Relaxed crystal structures

Nb4NiP (I422), relaxed in r2SCAN:
{"group": "I422", "cell": {"a": 6.135, "c": 4.975}, "sites": [["Nb", "8j", 0.16, 0.66, 0.25], ["Ni", "2a", 0, 0, 0], ["P", "2b", 0, 0, 0.5]]}

V4NiP (P4/mcc), relaxed in r2SCAN:
{"group": "P4/mcc", "cell": {"a": 5.659, "c": 4.689}, "sites": [["V", "8m", 0.1567, 0.3469, 0], ["Ni", "2a", 0, 0, 0.25], ["P", "2c", 0.5, 0.5, 0.25]]}

V4NiP (I422), relaxed in r2SCAN:
{"group": "I422", "cell": {"a": 5.692, "c": 4.612}, "sites": [["V", "8j", 0.1553, 0.6553, 0.25], ["Ni", "2a", 0, 0, 0], ["P", "2b", 0, 0, 0.5]]}

Mo4NiP (P4/mcc), relaxed in r2SCAN:
{"group": "P4/mcc", "cell": {"a": 5.814, "c": 4.949}, "sites": [["Mo", "8m", 0.161, 0.3445, 0], ["Ni", "2a", 0, 0, 0.25], ["P", "2c", 0.5, 0.5, 0.25]]}

Ti4NiP (P4/mcc), relaxed in r2SCAN:
{"group": "P4/mcc", "cell": {"a": 5.974, "c": 4.931}, "sites": [["Ti", "8m", 0.1572, 0.3414, 0], ["Ni", "2a", 0, 0, 0.25], ["P", "2c", 0.5, 0.5, 0.25]]}

Ni5P (P4/mcc), relaxed in PBE:
{"group": "P4/mcc", "cell": {"a": 5.334, "c": 4.798}, "sites": [["Ni", "8m", 0.1773, 0.3549, 0], ["Ni", "2a", 0, 0, 0.25], ["P", "2c", 0.5, 0.5, 0.25]]}

W4NiP (P4/mcc), relaxed in r2SCAN:
{"group": "P4/mcc", "cell": {"a": 5.826, "c": 4.942}, "sites": [["W", "8m", 0.1637, 0.3416, 0], ["Ni", "2a", 0, 0, 0.25], ["P", "2c", 0.5, 0.5, 0.25]]}

Fe4NiP (P4/mcc), relaxed in r2SCAN:
{"group": "P4/mcc", "cell": {"a": 5.49, "c": 4.655}, "sites": [["Fe", "8m", 0.16, 0.3467, 0], ["Ni", "2a", 0, 0, 0.25], ["P", "2c", 0.5, 0.5, 0.25]]}

Ta4NiP (I422), relaxed in r2SCAN:
{"group": "I422", "cell": {"a": 6.124, "c": 4.927}, "sites": [["Ta", "8j", 0.1604, 0.6604, 0.25], ["Ni", "2a", 0, 0, 0], ["P", "2b", 0, 0, 0.5]]}
